Relaxed point defects in Cu2ZnGeTeS3 (Cm)

Each is one defect in a periodic cell, named by the atoms that it adds and removes. Nearby atoms may have rearranged, and its site needn't be the most stable one. Unless it was free, the lattice is the bulk crystal's, which may come from another functional.

Rh in place of one Cu atom (Cu11Ge6RhS18Te6Zn6, charge +2), loosely relaxed in r2SCAN:
48
Lattice="3.9546 7.6567 5.4926 7.7231 3.8284 -5.4891 -7.8472 3.8284 -5.4937" pbc="T T T"
Zn 1.973 7.636 -8.365
S 3.858 7.684 -6.978
Te -0.11 7.652 -6.824
Cu 3.838 9.385 -5.464
Cu -0.064 9.814 -5.469
Cu 3.878 13.821 -5.517
Cu -0.083 5.501 -5.438
Cu -4.037 5.923 -5.45
Cu 3.914 5.954 -5.443
S 5.932 5.685 -4.378
S -2.043 5.642 -4.257
S 1.906 5.782 -4.299
S 1.879 9.51 -4.292
S -2.032 9.625 -4.326
S 5.767 9.681 -4.272
S 5.783 13.384 -4.275
S 1.891 13.478 -4.307
S -5.875 5.903 -4.097
Zn 2.062 3.797 -2.999
Zn -1.883 7.672 -2.986
Ge 1.83 7.651 -2.951
Zn 5.969 7.679 -3.005
Zn 1.992 11.496 -2.971
Ge -2.118 3.768 -2.926
Ge 5.74 3.807 -2.935
Ge 5.642 11.521 -2.906
S 3.92 3.784 -1.569
S 0.011 7.584 -1.579
S 7.78 7.689 -1.509
S 3.85 11.491 -1.541
Te 3.876 7.607 -1.429
Te -0.131 11.461 -1.398
Te 7.705 11.505 -1.392
Te -0.017 3.775 -1.315
Te -3.901 7.751 -1.314
Rh 0.258 1.518 -0.075
Cu -0.044 9.277 -0.058
Cu 3.868 9.75 -0.057
Cu 3.889 5.462 -0.041
Cu -0.019 5.977 0.013
Cu 7.784 9.377 0.024
S 1.948 5.659 1.138
S 1.916 9.648 1.125
S 5.807 9.517 1.156
Zn 1.897 7.658 2.355
Ge 5.717 7.665 2.48
Ge 1.876 3.966 2.679
S 3.782 7.643 3.792

Rh in place of one Cu atom (Cu11Ge6RhS18Te6Zn6, atomic moments summing to 1.7 μB), loosely relaxed in r2SCAN:
48
Lattice="3.9546 7.6567 5.4926 7.7231 3.8284 -5.4891 -7.8472 3.8284 -5.4937" pbc="T T T"
Zn 1.966 7.654 -8.409
S 3.846 7.668 -7.008
Te -0.121 7.642 -6.855
Cu -0.074 5.503 -5.457
Cu -3.99 5.947 -5.463
Cu 3.847 9.366 -5.479
Cu -0.039 9.796 -5.497
Cu 3.849 13.763 -5.463
Cu 3.87 5.967 -5.449
S -2.029 5.679 -4.283
S 5.835 5.69 -4.312
S 1.886 5.815 -4.291
S 1.891 9.512 -4.297
S -2.002 9.626 -4.334
S 5.777 9.655 -4.268
S 5.789 13.363 -4.281
S 1.887 13.492 -4.281
S -5.856 5.848 -4.163
Zn 2.011 3.835 -2.972
Zn -1.891 7.668 -2.977
Zn 5.943 7.659 -2.969
Zn 1.994 11.499 -2.974
Ge -2.096 3.824 -2.92
Ge 5.695 3.852 -2.915
Ge 1.808 7.666 -2.93
Ge 5.68 11.509 -2.914
S 3.884 3.808 -1.552
S 0 7.62 -1.564
S 3.872 11.494 -1.554
S 7.799 7.68 -1.522
Te -0.058 3.778 -1.369
Te 3.85 7.644 -1.394
Te -0.104 11.48 -1.405
Te 7.737 11.507 -1.395
Te -3.918 7.713 -1.331
Rh 0.167 1.492 -0.058
Cu 3.893 5.489 -0.011
Cu -0.031 5.937 -0.009
Cu -0.021 9.32 -0.034
Cu 7.805 9.372 0.013
Cu 3.888 9.796 -0.017
S 1.931 5.642 1.148
S 5.834 9.532 1.164
S 1.921 9.668 1.15
Zn 1.973 7.649 2.375
Ge 5.731 7.66 2.491
Ge 1.898 3.886 2.632
S 3.853 7.555 3.756

Rh in place of one Cu atom (Cu11Ge6RhS18Te6Zn6, charge -2), loosely relaxed in r2SCAN:
48
Lattice="3.9546 7.6567 5.4926 7.7231 3.8284 -5.4891 -7.8472 3.8284 -5.4937" pbc="T T T"
Zn 2.01 7.389 -8.382
S 3.887 7.62 -6.956
Te -0.124 7.665 -6.891
Cu 3.816 9.493 -5.632
Cu 3.791 13.629 -5.611
Cu 0.03 5.511 -5.518
Cu -3.731 5.893 -5.531
Cu -0.136 9.821 -5.477
Cu 3.934 5.954 -5.4
S 1.872 9.514 -4.381
S -1.879 5.684 -4.281
S 5.896 5.723 -4.306
S 1.94 5.831 -4.286
S 5.736 9.621 -4.34
S -2.083 9.666 -4.287
S 5.723 13.21 -4.327
S 1.887 13.461 -4.301
S -5.448 5.382 -4.188
Zn 2.039 11.473 -3.053
Zn -2.061 7.672 -2.962
Ge 1.754 7.705 -2.967
Zn 5.848 7.652 -2.961
Zn 2.041 3.824 -2.928
Ge -2.066 3.853 -2.883
Ge 5.635 3.869 -2.925
Ge 5.705 11.406 -2.943
Te -4.252 7.725 -1.609
S -0.086 7.753 -1.647
S 3.899 11.473 -1.571
S 7.672 7.679 -1.528
S 3.846 3.812 -1.438
Te 3.767 7.681 -1.397
Te 0.011 11.435 -1.441
Te 0.004 4.017 -1.349
Te 7.719 11.487 -1.348
Cu 3.808 5.545 0.047
Cu 0.015 6.216 0.006
Cu 0 9.323 0.047
Cu 7.779 9.328 0.041
Cu 3.879 9.815 0.041
Rh 0.386 2.229 0.376
S 1.882 5.849 1.229
S 5.826 9.53 1.23
S 1.937 9.646 1.259
Ge 1.386 3.615 2.09
Zn 2.163 7.686 2.649
Ge 5.723 7.69 2.624
S 4.023 7.901 4.135

Rh in place of one Cu atom (Cu11Ge6RhS18Te6Zn6, charge -4), loosely relaxed in r2SCAN:
48
Lattice="3.9546 7.6567 5.4926 7.7231 3.8284 -5.4891 -7.8472 3.8284 -5.4937" pbc="T T T"
Zn 1.992 7.688 -8.36
S 3.829 7.672 -6.907
Te -0.068 7.679 -6.79
Cu 0.037 9.928 -5.572
Cu 3.862 9.476 -5.539
Cu -0.015 5.452 -5.423
Cu 3.839 5.909 -5.428
Cu -3.923 5.97 -5.425
Cu 3.826 13.832 -5.364
S -1.922 9.596 -4.407
S 1.965 9.989 -4.399
S 1.943 5.337 -4.304
S 5.814 5.727 -4.283
S -1.979 5.826 -4.335
S 5.78 9.641 -4.286
S -5.827 5.759 -4.233
S 5.767 13.385 -4.209
S 1.861 13.614 -4.213
Ge 1.511 7.655 -3.313
Zn -1.783 7.707 -2.95
Zn 5.826 7.686 -2.954
Zn 2.023 3.604 -2.882
Ge -2.029 3.915 -2.867
Ge 5.715 11.485 -2.908
Zn 2.049 11.664 -2.932
Ge 5.69 3.969 -2.844
Te 3.661 7.649 -1.559
S 7.778 7.741 -1.623
S 3.884 3.787 -1.471
S 3.911 11.474 -1.522
S -0.076 7.605 -1.396
Te -3.853 7.833 -1.389
Te -0.066 11.48 -1.369
Te 7.819 11.486 -1.442
Te -0.011 3.57 -1.228
Cu 3.933 5.582 -0.054
Cu -0.01 5.807 -0.023
Cu 7.806 9.375 0.016
Cu 3.847 9.694 -0.048
Rh 0.137 1.367 0.11
Cu -0.02 9.344 0.059
S 1.98 5.658 1.134
S 5.83 9.402 1.156
S 1.93 9.656 1.21
Zn 2.109 7.63 2.377
Ge 5.752 7.55 2.501
Ge 1.935 3.838 2.568
S 3.918 7.622 3.834

Rh in place of one Cu atom (Cu11Ge6RhS18Te6Zn6, charge -3, atomic moments summing to 0.8 μB), loosely relaxed in r2SCAN:
48
Lattice="3.9546 7.6567 5.4926 7.7231 3.8284 -5.4891 -7.8472 3.8284 -5.4937" pbc="T T T"
Zn 1.984 7.691 -8.362
S 3.854 7.694 -6.921
Te -0.074 7.646 -6.771
Cu 0.03 9.905 -5.567
Cu 3.86 9.495 -5.533
Cu -0.008 5.42 -5.406
Cu -3.9 5.943 -5.382
Cu 3.825 5.924 -5.448
Cu 3.835 13.839 -5.439
S -1.922 9.551 -4.401
S 1.959 9.978 -4.4
S 1.957 5.332 -4.296
S 5.766 9.67 -4.266
S -1.96 5.662 -4.239
S -5.85 5.788 -4.221
S 5.765 5.772 -4.239
S 5.767 13.399 -4.229
S 1.881 13.632 -4.237
Ge 1.521 7.658 -3.311
Zn 2.053 11.67 -2.953
Zn 2.085 3.558 -2.929
Zn -1.784 7.668 -2.945
Zn 5.801 7.726 -2.904
Ge 5.707 11.511 -2.909
Ge -2.054 3.818 -2.847
Ge 5.706 3.963 -2.849
S 7.775 7.728 -1.608
S 3.916 3.755 -1.463
Te 3.639 7.642 -1.519
S 3.913 11.471 -1.535
Te 7.813 11.5 -1.455
S -0.073 7.629 -1.403
Te -3.865 7.833 -1.411
Te -0.049 11.488 -1.382
Te -0.005 3.694 -1.288
Cu 3.934 5.551 -0.053
Cu -0.02 5.882 0.017
Cu -0.02 9.364 0.048
Cu 7.821 9.384 0.003
Cu 3.866 9.698 -0.048
Rh 0.029 1.464 0.066
S 1.975 5.631 1.131
S 5.846 9.36 1.143
S 1.942 9.661 1.198
Zn 2.107 7.619 2.379
Ge 5.778 7.518 2.5
Ge 1.913 3.843 2.584
S 3.933 7.683 3.817

Rh in place of one Cu atom (Cu11Ge6RhS18Te6Zn6, charge -1, atomic moments summing to 0.8 μB), loosely relaxed in r2SCAN:
48
Lattice="3.9546 7.6567 5.4926 7.7231 3.8284 -5.4891 -7.8472 3.8284 -5.4937" pbc="T T T"
Zn 1.976 7.679 -8.471
S 3.827 7.672 -7.01
Te -0.101 7.623 -6.893
Cu -0.071 5.486 -5.468
Cu -3.928 5.966 -5.459
Cu 3.793 5.968 -5.455
Cu 3.863 9.373 -5.481
Cu -0.002 9.76 -5.526
Cu 3.842 13.788 -5.452
S -1.953 9.567 -4.351
S -2 5.685 -4.264
S 5.721 5.714 -4.253
S -5.865 5.801 -4.288
S 1.857 5.793 -4.251
S 1.908 9.497 -4.285
S 5.795 9.628 -4.254
S 5.801 13.34 -4.284
S 1.888 13.483 -4.261
Zn -1.864 7.655 -2.955
Zn 1.999 11.489 -2.958
Ge -2.077 3.831 -2.888
Zn 1.998 3.782 -2.941
Ge 5.665 3.866 -2.908
Ge 1.809 7.652 -2.904
Zn 5.934 7.65 -2.922
Ge 5.704 11.494 -2.912
S 3.871 3.796 -1.522
S 0.011 7.605 -1.525
S 7.824 7.648 -1.528
S 3.893 11.47 -1.546
Te -0.079 11.477 -1.395
Te 7.756 11.502 -1.394
Te -0.048 3.708 -1.31
Te 3.835 7.643 -1.347
Te -3.899 7.731 -1.323
Rh 0.006 1.472 0.043
Cu 3.914 5.47 0.024
Cu -0.004 5.892 0.004
Cu 0.001 9.326 -0.017
Cu 7.825 9.351 -0.002
Cu 3.908 9.801 0.027
S 1.952 5.636 1.19
S 5.869 9.498 1.175
S 1.935 9.663 1.188
Zn 2.058 7.65 2.431
Ge 5.74 7.602 2.513
Ge 1.928 3.796 2.594
S 3.903 7.653 3.838

Rh in place of one Cu atom (Cu11Ge6RhS18Te6Zn6, charge +1, atomic moments summing to 0.9 μB), loosely relaxed in r2SCAN:
48
Lattice="3.9546 7.6567 5.4926 7.7231 3.8284 -5.4891 -7.8472 3.8284 -5.4937" pbc="T T T"
Zn 1.968 7.665 -8.39
S 3.85 7.685 -6.99
Te -0.125 7.645 -6.848
Cu -0.072 5.502 -5.459
Cu -3.966 5.941 -5.454
Cu 3.871 5.971 -5.451
Cu 3.837 9.381 -5.464
Cu -0.052 9.8 -5.488
Cu 3.871 13.813 -5.518
S 5.847 5.682 -4.325
S 1.889 5.784 -4.285
S 1.878 9.51 -4.288
S -2.012 9.623 -4.325
S 5.767 9.662 -4.266
S 5.781 13.384 -4.282
S 1.89 13.494 -4.291
S -2.007 5.651 -4.244
S -5.843 5.887 -4.155
Zn 2.065 3.804 -2.984
Zn -1.883 7.669 -2.977
Zn 5.937 7.657 -2.974
Zn 1.987 11.5 -2.967
Ge -2.108 3.778 -2.916
Ge 5.713 3.844 -2.925
Ge 1.818 7.646 -2.944
Ge 5.654 11.518 -2.914
S 0.006 7.581 -1.568
S 3.916 3.793 -1.549
S 7.786 7.682 -1.515
S 3.86 11.491 -1.548
Te 3.852 7.637 -1.395
Te -0.119 11.47 -1.4
Te 7.699 11.517 -1.397
Te -0.006 3.753 -1.327
Te -3.912 7.744 -1.321
Rh 0.23 1.49 -0.104
Cu -0.043 9.287 -0.058
Cu 3.902 5.483 -0.025
Cu -0.021 5.959 0.017
Cu 7.8 9.38 0.011
Cu 3.876 9.782 -0.026
S 1.946 5.648 1.143
S 1.91 9.652 1.134
S 5.825 9.521 1.155
Zn 1.904 7.649 2.356
Ge 5.732 7.664 2.485
Ge 1.88 3.921 2.65
S 3.799 7.621 3.764
